Relaxed structures from a DFT study of XeF2 adsorbed on hydroxylated wurtzite ZnO(10-10), with 3.0 terminal OH, 3.0 bridging OH and 3.0 H2O per nm²

They can include metastable forms and reference structures, such as a clean host or a free molecule. Learned potentials proposed many of the starting structures, and made any amorphous part.

A slab (F2H32O80XeZn64), relaxed in r2SCAN+rVV10 with the first 88 atoms held:
179
Lattice="12.9027 0 0 0 10.3924 0 0 0 35" pbc="T T F"
H 1.854 4.167 5.003
H 8.318 4.17 5.008
H 1.847 9.373 5
H 8.319 9.37 5.009
H 6.069 4.037 5.57
H 12.515 4.037 5.569
H 6.075 9.238 5.571
H 12.517 9.236 5.568
O 1.286 4.003 5.761
O 5.088 4.026 5.765
O 7.744 4.007 5.762
O 11.533 4.026 5.764
O 1.282 9.206 5.76
O 5.092 9.226 5.764
O 7.747 9.205 5.763
O 11.533 9.224 5.76
H 4.942 3.122 6.176
H 11.389 3.121 6.174
H 4.946 8.321 6.171
H 11.388 8.32 6.169
H 1.544 2.453 6.562
H 7.999 2.456 6.565
H 1.546 7.647 6.561
H 8.002 7.651 6.565
O 4.84 1.925 7.349
O 11.291 1.925 7.347
Zn 1.596 5.087 7.326
Zn 8.048 5.091 7.327
O 4.841 7.121 7.347
O 11.292 7.121 7.347
Zn 1.595 10.286 7.326
Zn 8.048 10.287 7.33
Zn 4.858 0.016 7.388
Zn 11.307 0.016 7.384
O 1.598 1.899 7.387
O 8.049 1.902 7.389
Zn 4.857 5.213 7.388
Zn 11.308 5.212 7.388
O 1.599 7.095 7.386
O 8.051 7.097 7.39
Zn 3.285 2.573 8.286
Zn 6.37 2.577 8.334
Zn 9.738 2.574 8.288
Zn 12.822 2.575 8.333
O 3.223 4.545 8.29
O 9.675 4.546 8.292
Zn 3.287 7.769 8.285
Zn 6.372 7.772 8.333
Zn 9.739 7.77 8.288
Zn 12.823 7.772 8.332
O 3.223 9.742 8.289
O 9.676 9.742 8.292
O 0.008 4.541 8.365
O 6.46 4.542 8.366
O 0.007 9.737 8.365
O 6.46 9.737 8.367
O 3.217 1.942 10.145
O 9.669 1.943 10.146
O 3.217 7.139 10.144
O 9.669 7.139 10.147
O 0 1.941 10.18
O 6.451 1.942 10.181
Zn 0.002 5.164 10.217
Zn 3.221 5.161 10.169
Zn 6.453 5.164 10.218
Zn 9.673 5.161 10.171
O 0 7.138 10.18
O 6.451 7.138 10.181
Zn 0.001 10.359 10.217
Zn 3.221 10.357 10.169
Zn 6.452 10.36 10.218
Zn 9.673 10.357 10.171
Zn 1.617 2.58 11.08
Zn 4.825 2.575 11.082
Zn 8.068 2.58 11.08
Zn 11.278 2.576 11.082
O 1.624 4.546 11.136
O 4.824 4.545 11.131
O 8.075 4.546 11.136
O 11.277 4.545 11.132
Zn 1.617 7.777 11.079
Zn 4.826 7.771 11.081
Zn 8.068 7.777 11.08
Zn 11.279 7.772 11.082
O 1.623 9.742 11.136
O 4.824 9.74 11.131
O 8.075 9.743 11.136
O 11.276 9.74 11.132
O 1.596 1.963 12.953
O 4.84 1.959 12.955
O 8.051 1.964 12.953
O 11.298 1.961 12.958
Zn 1.606 5.187 12.992
Zn 4.838 5.183 12.984
Zn 8.059 5.19 12.988
Zn 11.296 5.184 12.985
O 1.598 7.157 12.95
O 4.842 7.155 12.955
O 8.049 7.159 12.952
O 11.296 7.156 12.957
Zn 1.609 10.386 12.99
Zn 4.838 10.379 12.984
Zn 8.059 10.388 12.987
Zn 11.296 10.38 12.984
Zn 0.001 2.579 13.924
Zn 3.215 2.582 13.881
Zn 6.446 2.581 13.91
Zn 9.671 2.584 13.874
O 0 4.557 13.937
O 3.22 4.555 13.903
O 6.453 4.558 13.925
O 9.674 4.556 13.9
Zn 0.001 7.774 13.917
Zn 3.216 7.779 13.876
Zn 6.447 7.775 13.914
Zn 9.669 7.781 13.87
O 0.003 9.753 13.93
O 3.221 9.751 13.904
O 6.454 9.752 13.922
O 9.673 9.754 13.899
Zn 9.749 0.003 15.739
O 3.208 1.958 15.725
O 9.666 1.968 15.726
Zn 9.747 5.191 15.742
O 3.21 7.152 15.722
O 9.662 7.157 15.719
O -0.001 1.968 15.805
O 6.446 1.962 15.785
Zn 3.299 5.188 15.751
Zn 6.378 5.187 15.784
Zn 12.834 5.177 15.801
O 6.447 7.159 15.792
O 12.898 7.152 15.792
Zn 3.298 10.388 15.752
Zn 6.381 10.383 15.779
Zn 12.845 10.389 15.789
Zn 8.066 2.512 16.748
Zn 4.813 2.628 16.699
Zn 11.276 2.628 16.71
O 1.625 4.508 16.685
O 4.833 4.537 16.732
O 8.069 4.517 16.689
Zn 4.812 7.825 16.7
Zn 11.27 7.843 16.677
O 1.618 9.703 16.691
O 4.835 9.733 16.727
O 8.072 9.711 16.687
O 11.283 9.748 16.726
Zn 1.623 2.505 16.795
O 11.269 4.545 16.75
Zn 1.622 7.699 16.762
Zn 8.072 7.704 16.755
H 1.657 5.03 17.527
H 8.121 5.071 17.512
H 1.679 10.261 17.516
H 8.114 10.262 17.511
H 4.76 0.54 17.909
H 11.156 0.519 17.892
H 4.729 5.737 17.915
H 11.168 5.764 17.855
O 1.979 1.372 18.315
O 4.61 1.441 18.32
O 8.361 1.437 18.323
O 10.984 1.416 18.316
O 1.933 6.633 18.334
O 4.582 6.642 18.321
O 8.401 6.622 18.32
O 11.033 6.657 18.301
H 3.622 1.441 18.505
H 9.991 1.418 18.479
H 3.597 6.655 18.513
H 10.043 6.674 18.486
H 1.427 1.619 19.063
H 7.783 1.598 19.074
F 0.175 3.452 19.08
H 1.38 6.822 19.096
H 7.848 6.779 19.09
Xe 11.528 3.931 20.291
F 10.021 4.421 21.492

A slab (F2H32O80XeZn64), relaxed in r2SCAN+rVV10 with the first 88 atoms held:
179
Lattice="12.9027 0 0 0 10.3924 0 0 0 35" pbc="T T F"
H 1.854 4.167 5.003
H 8.318 4.17 5.008
H 1.847 9.373 5
H 8.319 9.37 5.009
H 6.069 4.037 5.57
H 12.515 4.037 5.569
H 6.075 9.238 5.571
H 12.517 9.236 5.568
O 1.286 4.003 5.761
O 5.088 4.026 5.765
O 7.744 4.007 5.762
O 11.533 4.026 5.764
O 1.282 9.206 5.76
O 5.092 9.226 5.764
O 7.747 9.205 5.763
O 11.533 9.224 5.76
H 4.942 3.122 6.176
H 11.389 3.121 6.174
H 4.946 8.321 6.171
H 11.388 8.32 6.169
H 1.544 2.453 6.562
H 7.999 2.456 6.565
H 1.546 7.647 6.561
H 8.002 7.651 6.565
O 4.84 1.925 7.349
O 11.291 1.925 7.347
Zn 1.596 5.087 7.326
Zn 8.048 5.091 7.327
O 4.841 7.121 7.347
O 11.292 7.121 7.347
Zn 1.595 10.286 7.326
Zn 8.048 10.287 7.33
Zn 4.858 0.016 7.388
Zn 11.307 0.016 7.384
O 1.598 1.899 7.387
O 8.049 1.902 7.389
Zn 4.857 5.213 7.388
Zn 11.308 5.212 7.388
O 1.599 7.095 7.386
O 8.051 7.097 7.39
Zn 3.285 2.573 8.286
Zn 6.37 2.577 8.334
Zn 9.738 2.574 8.288
Zn 12.822 2.575 8.333
O 3.223 4.545 8.29
O 9.675 4.546 8.292
Zn 3.287 7.769 8.285
Zn 6.372 7.772 8.333
Zn 9.739 7.77 8.288
Zn 12.823 7.772 8.332
O 3.223 9.742 8.289
O 9.676 9.742 8.292
O 0.008 4.541 8.365
O 6.46 4.542 8.366
O 0.007 9.737 8.365
O 6.46 9.737 8.367
O 3.217 1.942 10.145
O 9.669 1.943 10.146
O 3.217 7.139 10.144
O 9.669 7.139 10.147
O 0 1.941 10.18
O 6.451 1.942 10.181
Zn 0.002 5.164 10.217
Zn 3.221 5.161 10.169
Zn 6.453 5.164 10.218
Zn 9.673 5.161 10.171
O 0 7.138 10.18
O 6.451 7.138 10.181
Zn 0.001 10.359 10.217
Zn 3.221 10.357 10.169
Zn 6.452 10.36 10.218
Zn 9.673 10.357 10.171
Zn 1.617 2.58 11.08
Zn 4.825 2.575 11.082
Zn 8.068 2.58 11.08
Zn 11.278 2.576 11.082
O 1.624 4.546 11.136
O 4.824 4.545 11.131
O 8.075 4.546 11.136
O 11.277 4.545 11.132
Zn 1.617 7.777 11.079
Zn 4.826 7.771 11.081
Zn 8.068 7.777 11.08
Zn 11.279 7.772 11.082
O 1.623 9.742 11.136
O 4.824 9.74 11.131
O 8.075 9.743 11.136
O 11.276 9.74 11.132
O 1.602 1.96 12.95
O 4.843 1.959 12.958
O 8.046 1.962 12.952
O 11.293 1.96 12.956
Zn 1.613 5.191 12.987
Zn 4.84 5.182 12.986
Zn 8.054 5.191 12.988
Zn 11.293 5.183 12.984
O 1.6 7.159 12.951
O 4.841 7.154 12.956
O 8.046 7.16 12.953
O 11.293 7.155 12.957
Zn 1.608 10.384 12.99
Zn 4.839 10.378 12.985
Zn 8.056 10.386 12.989
Zn 11.292 10.38 12.984
Zn 0.003 2.578 13.909
Zn 3.218 2.582 13.879
Zn 6.447 2.578 13.921
Zn 9.665 2.583 13.871
O 0.005 4.556 13.92
O 3.221 4.555 13.907
O 6.453 4.556 13.932
O 9.669 4.555 13.898
Zn 0 7.778 13.911
Zn 3.218 7.778 13.881
Zn 6.445 7.774 13.92
Zn 9.667 7.781 13.872
O -0.001 9.755 13.93
O 3.22 9.751 13.904
O 6.452 9.752 13.928
O 9.672 9.754 13.902
O 3.208 1.958 15.726
O 9.661 1.959 15.72
Zn 9.741 5.198 15.738
O 3.207 7.153 15.727
O 9.659 7.161 15.722
Zn 9.747 10.385 15.747
O 0.002 1.957 15.783
O 6.449 1.961 15.801
Zn 3.298 5.19 15.755
Zn 6.378 5.185 15.792
Zn 12.85 5.195 15.774
O -0.001 7.165 15.788
O 6.443 7.157 15.798
Zn 3.295 10.385 15.752
Zn 6.377 10.38 15.788
Zn 12.833 10.375 15.794
Zn 4.811 2.627 16.707
Zn 11.276 2.646 16.661
O 1.616 4.512 16.698
O 4.83 4.535 16.736
O 8.072 4.512 16.7
O 11.287 4.548 16.703
Zn 4.81 7.825 16.712
Zn 11.273 7.822 16.694
O 1.616 9.709 16.692
O 4.829 9.733 16.732
O 8.069 9.709 16.691
O 11.274 9.737 16.744
Zn 1.62 2.504 16.767
Zn 8.074 2.501 16.764
Zn 1.621 7.708 16.772
Zn 8.066 7.704 16.761
H 1.659 5.067 17.522
H 8.114 5.056 17.528
H 1.666 10.264 17.518
H 8.115 10.255 17.519
H 4.731 0.537 17.921
H 11.218 0.586 17.887
H 4.718 5.736 17.925
H 11.196 5.696 17.857
O 1.927 1.411 18.32
O 4.581 1.442 18.326
O 8.422 1.421 18.328
O 11.062 1.486 18.303
O 1.911 6.618 18.329
O 4.566 6.641 18.327
O 8.392 6.64 18.335
O 11.026 6.592 18.289
H 3.6 1.449 18.523
H 10.073 1.498 18.478
H 10.034 6.585 18.454
H 3.582 6.651 18.518
H 1.339 1.533 19.071
H 7.839 1.54 19.083
H 1.351 6.819 19.084
H 7.863 6.885 19.1
F 12.152 9.221 19.881
Xe 10.163 9.158 20.059
F 8.162 9.085 20.219

A slab (F2H32O80XeZn64), relaxed in r2SCAN+rVV10 with the first 88 atoms held:
179
Lattice="12.9027 0 0 0 10.3924 0 0 0 35" pbc="T T F"
H 1.854 4.167 5.003
H 8.318 4.17 5.008
H 1.847 9.373 5
H 8.319 9.37 5.009
H 6.069 4.037 5.57
H 12.515 4.037 5.569
H 6.075 9.238 5.571
H 12.517 9.236 5.568
O 1.286 4.003 5.761
O 5.088 4.026 5.765
O 7.744 4.007 5.762
O 11.533 4.026 5.764
O 1.282 9.206 5.76
O 5.092 9.226 5.764
O 7.747 9.205 5.763
O 11.533 9.224 5.76
H 4.942 3.122 6.176
H 11.389 3.121 6.174
H 4.946 8.321 6.171
H 11.388 8.32 6.169
H 1.544 2.453 6.562
H 7.999 2.456 6.565
H 1.546 7.647 6.561
H 8.002 7.651 6.565
O 4.84 1.925 7.349
O 11.291 1.925 7.347
Zn 1.596 5.087 7.326
Zn 8.048 5.091 7.327
O 4.841 7.121 7.347
O 11.292 7.121 7.347
Zn 1.595 10.286 7.326
Zn 8.048 10.287 7.33
Zn 4.858 0.016 7.388
Zn 11.307 0.016 7.384
O 1.598 1.899 7.387
O 8.049 1.902 7.389
Zn 4.857 5.213 7.388
Zn 11.308 5.212 7.388
O 1.599 7.095 7.386
O 8.051 7.097 7.39
Zn 3.285 2.573 8.286
Zn 6.37 2.577 8.334
Zn 9.738 2.574 8.288
Zn 12.822 2.575 8.333
O 3.223 4.545 8.29
O 9.675 4.546 8.292
Zn 3.287 7.769 8.285
Zn 6.372 7.772 8.333
Zn 9.739 7.77 8.288
Zn 12.823 7.772 8.332
O 3.223 9.742 8.289
O 9.676 9.742 8.292
O 0.008 4.541 8.365
O 6.46 4.542 8.366
O 0.007 9.737 8.365
O 6.46 9.737 8.367
O 3.217 1.942 10.145
O 9.669 1.943 10.146
O 3.217 7.139 10.144
O 9.669 7.139 10.147
O 0 1.941 10.18
O 6.451 1.942 10.181
Zn 0.002 5.164 10.217
Zn 3.221 5.161 10.169
Zn 6.453 5.164 10.218
Zn 9.673 5.161 10.171
O 0 7.138 10.18
O 6.451 7.138 10.181
Zn 0.001 10.359 10.217
Zn 3.221 10.357 10.169
Zn 6.452 10.36 10.218
Zn 9.673 10.357 10.171
Zn 1.617 2.58 11.08
Zn 4.825 2.575 11.082
Zn 8.068 2.58 11.08
Zn 11.278 2.576 11.082
O 1.624 4.546 11.136
O 4.824 4.545 11.131
O 8.075 4.546 11.136
O 11.277 4.545 11.132
Zn 1.617 7.777 11.079
Zn 4.826 7.771 11.081
Zn 8.068 7.777 11.08
Zn 11.279 7.772 11.082
O 1.623 9.742 11.136
O 4.824 9.74 11.131
O 8.075 9.743 11.136
O 11.276 9.74 11.132
O 1.596 7.157 12.947
O 1.596 1.961 12.951
O 4.845 1.959 12.957
O 8.048 1.964 12.953
O 11.29 1.959 12.957
Zn 1.605 5.189 12.988
Zn 4.844 5.183 12.984
Zn 8.06 5.19 12.99
Zn 11.287 5.182 12.986
O 4.848 7.156 12.958
O 8.049 7.159 12.952
O 11.292 7.154 12.954
Zn 1.607 10.386 12.988
Zn 4.844 10.379 12.984
Zn 8.06 10.388 12.988
Zn 11.292 10.379 12.985
Zn 3.216 2.58 13.873
Zn 6.449 2.583 13.918
Zn 9.667 2.584 13.879
Zn 12.898 2.579 13.914
O 0 4.555 13.923
O 3.222 4.552 13.896
O 6.455 4.561 13.936
O 9.669 4.556 13.911
Zn 3.215 7.779 13.865
Zn 6.454 7.776 13.922
Zn 9.669 7.78 13.875
Zn 12.899 7.776 13.912
O 0.003 9.753 13.927
O 3.223 9.751 13.9
O 6.455 9.754 13.93
O 9.671 9.753 13.904
O 3.208 1.955 15.72
O 9.653 1.958 15.727
Zn 3.29 5.185 15.74
O 3.2 7.151 15.71
O 9.662 7.157 15.72
Zn 3.297 10.383 15.746
O 6.445 1.968 15.797
O 12.896 1.959 15.789
Zn 6.386 5.193 15.795
Zn 9.751 5.195 15.759
Zn 12.831 5.186 15.782
O 6.456 7.166 15.805
O 12.9 7.158 15.784
Zn 6.391 10.387 15.786
Zn 9.751 10.385 15.751
Zn 12.838 10.38 15.788
Zn 4.808 2.636 16.694
Zn 11.265 2.625 16.699
O 1.615 4.509 16.684
O 4.827 4.543 16.726
O 8.068 4.524 16.719
O 11.285 4.531 16.726
Zn 4.799 7.817 16.674
Zn 11.271 7.827 16.699
O 1.623 9.707 16.694
O 4.838 9.731 16.726
O 8.069 9.716 16.706
O 11.285 9.735 16.728
Zn 1.615 2.505 16.758
Zn 8.07 2.51 16.766
Zn 1.617 7.705 16.76
Zn 8.086 7.707 16.779
H 1.656 5.064 17.51
H 1.682 10.252 17.523
H 8.127 10.265 17.532
H 8.112 5.048 17.557
H 4.693 0.541 17.861
H 11.184 0.535 17.913
H 4.695 5.724 17.894
H 11.212 5.74 17.915
O 1.934 1.43 18.32
O 4.568 1.435 18.304
O 8.376 1.434 18.335
O 11.037 1.44 18.32
O 1.908 6.597 18.309
O 4.53 6.629 18.298
O 11.058 6.645 18.313
O 8.431 6.665 18.353
H 3.583 1.446 18.508
H 10.055 1.451 18.515
H 3.537 6.642 18.471
H 10.061 6.657 18.475
H 1.369 1.576 19.083
H 7.85 1.632 19.114
H 1.379 6.8 19.085
H 8.109 7.043 19.179
F 3.773 9.236 19.65
Xe 5.727 9.046 19.992
F 7.701 8.806 20.325

A slab (F2H32O80XeZn64), relaxed in r2SCAN+rVV10 with the first 88 atoms held:
179
Lattice="12.9027 0 0 0 10.3924 0 0 0 35" pbc="T T F"
H 1.854 4.167 5.003
H 8.318 4.17 5.008
H 1.847 9.373 5
H 8.319 9.37 5.009
H 6.069 4.037 5.57
H 12.515 4.037 5.569
H 6.075 9.238 5.571
H 12.517 9.236 5.568
O 1.286 4.003 5.761
O 5.088 4.026 5.765
O 7.744 4.007 5.762
O 11.533 4.026 5.764
O 1.282 9.206 5.76
O 5.092 9.226 5.764
O 7.747 9.205 5.763
O 11.533 9.224 5.76
H 4.942 3.122 6.176
H 11.389 3.121 6.174
H 4.946 8.321 6.171
H 11.388 8.32 6.169
H 1.544 2.453 6.562
H 7.999 2.456 6.565
H 1.546 7.647 6.561
H 8.002 7.651 6.565
O 4.84 1.925 7.349
O 11.291 1.925 7.347
Zn 1.596 5.087 7.326
Zn 8.048 5.091 7.327
O 4.841 7.121 7.347
O 11.292 7.121 7.347
Zn 1.595 10.286 7.326
Zn 8.048 10.287 7.33
Zn 4.858 0.016 7.388
Zn 11.307 0.016 7.384
O 1.598 1.899 7.387
O 8.049 1.902 7.389
Zn 4.857 5.213 7.388
Zn 11.308 5.212 7.388
O 1.599 7.095 7.386
O 8.051 7.097 7.39
Zn 3.285 2.573 8.286
Zn 6.37 2.577 8.334
Zn 9.738 2.574 8.288
Zn 12.822 2.575 8.333
O 3.223 4.545 8.29
O 9.675 4.546 8.292
Zn 3.287 7.769 8.285
Zn 6.372 7.772 8.333
Zn 9.739 7.77 8.288
Zn 12.823 7.772 8.332
O 3.223 9.742 8.289
O 9.676 9.742 8.292
O 0.008 4.541 8.365
O 6.46 4.542 8.366
O 0.007 9.737 8.365
O 6.46 9.737 8.367
O 3.217 1.942 10.145
O 9.669 1.943 10.146
O 3.217 7.139 10.144
O 9.669 7.139 10.147
O 0 1.941 10.18
O 6.451 1.942 10.181
Zn 0.002 5.164 10.217
Zn 3.221 5.161 10.169
Zn 6.453 5.164 10.218
Zn 9.673 5.161 10.171
O 0 7.138 10.18
O 6.451 7.138 10.181
Zn 0.001 10.359 10.217
Zn 3.221 10.357 10.169
Zn 6.452 10.36 10.218
Zn 9.673 10.357 10.171
Zn 1.617 2.58 11.08
Zn 4.825 2.575 11.082
Zn 8.068 2.58 11.08
Zn 11.278 2.576 11.082
O 1.624 4.546 11.136
O 4.824 4.545 11.131
O 8.075 4.546 11.136
O 11.277 4.545 11.132
Zn 1.617 7.777 11.079
Zn 4.826 7.771 11.081
Zn 8.068 7.777 11.08
Zn 11.279 7.772 11.082
O 1.623 9.742 11.136
O 4.824 9.74 11.131
O 8.075 9.743 11.136
O 11.276 9.74 11.132
O 1.599 1.943 12.943
O 11.284 1.944 12.949
O 1.599 7.14 12.943
O 11.283 7.141 12.949
Zn 8.076 0.009 12.981
O 4.817 1.968 12.958
O 8.081 1.98 12.962
Zn 1.6 5.171 13.001
Zn 4.819 5.19 12.983
Zn 8.076 5.206 12.981
Zn 11.306 5.167 12.997
O 4.817 7.165 12.958
O 8.081 7.176 12.962
Zn 1.6 10.367 13.001
Zn 4.819 10.385 12.983
Zn 11.305 10.363 12.997
Zn 12.89 2.519 13.947
Zn 3.186 2.571 13.92
Zn 6.445 2.595 13.873
Zn 9.698 2.585 13.936
O 0.003 4.497 13.905
O 3.222 4.546 13.894
O 6.456 4.567 13.87
O 9.668 4.558 13.891
Zn 12.891 7.717 13.945
Zn 3.187 7.768 13.92
Zn 6.445 7.79 13.875
Zn 9.698 7.781 13.937
O 0.003 9.695 13.908
O 3.221 9.742 13.896
O 6.456 9.763 13.87
O 9.669 9.753 13.892
O 6.449 1.965 15.722
Zn 6.393 5.194 15.733
Zn 9.754 5.203 15.75
O -0.001 7.025 15.746
O 6.449 7.162 15.726
Zn 6.393 10.389 15.732
Zn 9.754 0.007 15.75
O 0 1.829 15.75
O 3.167 1.952 15.757
O 9.717 1.97 15.779
Zn 12.848 5.077 15.807
Zn 3.286 5.185 15.765
O 3.166 7.147 15.757
O 9.718 7.165 15.78
Zn 12.847 10.274 15.812
Zn 3.287 10.384 15.766
O 1.661 4.443 16.618
O 11.245 4.449 16.634
O 8.06 4.511 16.64
O 1.663 9.64 16.619
O 11.243 9.647 16.638
O 8.06 9.707 16.641
Zn 8.07 2.52 16.724
Zn 4.812 2.617 16.675
O 4.862 4.517 16.656
Zn 8.072 7.715 16.728
Zn 4.81 7.812 16.677
O 4.862 9.713 16.656
Zn 1.529 2.409 16.945
Zn 1.53 7.602 16.94
Zn 11.402 2.556 16.977
Zn 11.4 7.75 16.973
H 1.727 4.951 17.474
H 8.04 5.095 17.462
H 1.731 10.144 17.476
H 8.037 10.291 17.461
H 4.915 0.552 17.903
H 4.904 5.747 17.903
H 10.97 0.362 17.998
H 10.986 5.553 18
F 0.058 2.866 18.195
F 0.059 8.065 18.187
O 2.239 1.211 18.322
O 8.118 1.349 18.25
O 4.753 1.449 18.296
O 2.22 6.396 18.325
O 8.128 6.544 18.253
O 4.738 6.643 18.297
O 10.744 1.245 18.383
O 10.761 6.435 18.388
H 9.755 1.257 18.5
H 3.741 1.391 18.488
H 9.773 6.446 18.506
H 3.729 6.583 18.49
H 7.463 1.498 18.938
H 7.478 6.692 18.945
H 1.689 1.356 19.101
H 1.663 6.552 19.097
Xe 12.887 10.095 20.937

A slab (F2H32O80XeZn64), relaxed in r2SCAN+rVV10 with the first 88 atoms held:
179
Lattice="12.9027 0 0 0 10.3924 0 0 0 35" pbc="T T F"
H 1.854 4.167 5.003
H 8.318 4.17 5.008
H 1.847 9.373 5
H 8.319 9.37 5.009
H 6.069 4.037 5.57
H 12.515 4.037 5.569
H 6.075 9.238 5.571
H 12.517 9.236 5.568
O 1.286 4.003 5.761
O 5.088 4.026 5.765
O 7.744 4.007 5.762
O 11.533 4.026 5.764
O 1.282 9.206 5.76
O 5.092 9.226 5.764
O 7.747 9.205 5.763
O 11.533 9.224 5.76
H 4.942 3.122 6.176
H 11.389 3.121 6.174
H 4.946 8.321 6.171
H 11.388 8.32 6.169
H 1.544 2.453 6.562
H 7.999 2.456 6.565
H 1.546 7.647 6.561
H 8.002 7.651 6.565
O 4.84 1.925 7.349
O 11.291 1.925 7.347
Zn 1.596 5.087 7.326
Zn 8.048 5.091 7.327
O 4.841 7.121 7.347
O 11.292 7.121 7.347
Zn 1.595 10.286 7.326
Zn 8.048 10.287 7.33
Zn 4.858 0.016 7.388
Zn 11.307 0.016 7.384
O 1.598 1.899 7.387
O 8.049 1.902 7.389
Zn 4.857 5.213 7.388
Zn 11.308 5.212 7.388
O 1.599 7.095 7.386
O 8.051 7.097 7.39
Zn 3.285 2.573 8.286
Zn 6.37 2.577 8.334
Zn 9.738 2.574 8.288
Zn 12.822 2.575 8.333
O 3.223 4.545 8.29
O 9.675 4.546 8.292
Zn 3.287 7.769 8.285
Zn 6.372 7.772 8.333
Zn 9.739 7.77 8.288
Zn 12.823 7.772 8.332
O 3.223 9.742 8.289
O 9.676 9.742 8.292
O 0.008 4.541 8.365
O 6.46 4.542 8.366
O 0.007 9.737 8.365
O 6.46 9.737 8.367
O 3.217 1.942 10.145
O 9.669 1.943 10.146
O 3.217 7.139 10.144
O 9.669 7.139 10.147
O 0 1.941 10.18
O 6.451 1.942 10.181
Zn 0.002 5.164 10.217
Zn 3.221 5.161 10.169
Zn 6.453 5.164 10.218
Zn 9.673 5.161 10.171
O 0 7.138 10.18
O 6.451 7.138 10.181
Zn 0.001 10.359 10.217
Zn 3.221 10.357 10.169
Zn 6.452 10.36 10.218
Zn 9.673 10.357 10.171
Zn 1.617 2.58 11.08
Zn 4.825 2.575 11.082
Zn 8.068 2.58 11.08
Zn 11.278 2.576 11.082
O 1.624 4.546 11.136
O 4.824 4.545 11.131
O 8.075 4.546 11.136
O 11.277 4.545 11.132
Zn 1.617 7.777 11.079
Zn 4.826 7.771 11.081
Zn 8.068 7.777 11.08
Zn 11.279 7.772 11.082
O 1.623 9.742 11.136
O 4.824 9.74 11.131
O 8.075 9.743 11.136
O 11.276 9.74 11.132
O 11.27 1.961 12.947
O 8.042 7.159 12.948
Zn 1.619 0.002 12.973
O 1.617 1.971 12.954
O 4.846 1.957 12.973
O 8.032 1.952 12.957
Zn 1.619 5.21 12.981
Zn 4.86 5.184 12.987
Zn 8.046 5.192 12.996
Zn 11.266 5.198 12.979
O 1.626 7.178 12.966
O 4.841 7.155 12.952
O 11.267 7.167 12.958
Zn 4.854 10.375 12.983
Zn 8.054 10.373 12.993
Zn 11.274 10.382 12.976
Zn 12.885 2.595 13.849
Zn 3.234 2.613 13.871
Zn 9.645 2.603 13.871
O 6.452 4.532 13.936
O -0.001 4.566 13.884
O 3.226 4.578 13.911
O 9.663 4.572 13.916
Zn 3.252 7.771 13.929
Zn 9.637 7.768 13.927
Zn 12.891 7.792 13.869
O 6.445 9.739 13.949
O 9.673 9.746 13.896
O 0.007 9.769 13.893
O 3.225 9.753 13.899
Zn 6.453 2.564 13.963
Zn 6.447 7.742 13.953
Zn 3.201 0.014 15.705
O 3.166 1.963 15.744
O 9.663 1.953 15.704
O 12.888 1.952 15.724
Zn 12.796 5.248 15.718
Zn 3.347 5.268 15.743
O 12.868 7.207 15.743
Zn 9.771 10.383 15.739
Zn 12.826 10.371 15.741
Zn 6.396 5.153 15.819
Zn 9.712 5.241 15.772
O 6.436 7.103 15.78
O 3.293 7.23 15.807
O 9.6 7.195 15.781
Zn 6.478 10.364 15.791
O 6.448 1.937 15.858
Zn 1.574 2.658 16.552
Zn 11.251 2.662 16.61
O 1.608 4.606 16.612
Zn 4.798 2.596 16.743
O 4.814 4.494 16.715
O 8.076 4.478 16.704
O 11.29 4.555 16.684
Zn 1.61 7.671 16.712
Zn 11.23 7.835 16.708
O 1.597 9.7 16.69
O 8.133 9.742 16.675
O 4.78 9.76 16.683
O 11.31 9.755 16.738
Zn 8.104 2.492 16.821
Zn 4.964 7.707 17.002
Zn 7.956 7.695 16.974
H 8.182 5.05 17.532
H 1.582 5.152 17.459
H 4.787 10.24 17.534
H 8.187 10.247 17.523
H 1.657 10.108 17.583
H 11.322 0.526 17.8
H 11.294 5.755 17.913
H 4.487 5.561 18.011
F 6.437 8.266 18.224
O 11.285 1.441 18.259
F 4.337 1.508 18.294
O 8.574 6.422 18.348
O 1.663 6.572 18.292
O 11.13 6.647 18.328
O 8.642 1.464 18.355
O 4.293 6.435 18.445
H 10.318 1.491 18.541
O 1.226 2.065 18.532
H 10.127 6.595 18.516
H 3.306 6.471 18.569
H 2.935 1.202 18.746
H 0.3 1.777 18.703
O 1.983 0.875 18.909
H 0.974 6.712 18.949
H 8.018 6.589 19.117
H 8.134 1.609 19.158
Xe 6.31 3.842 20.075
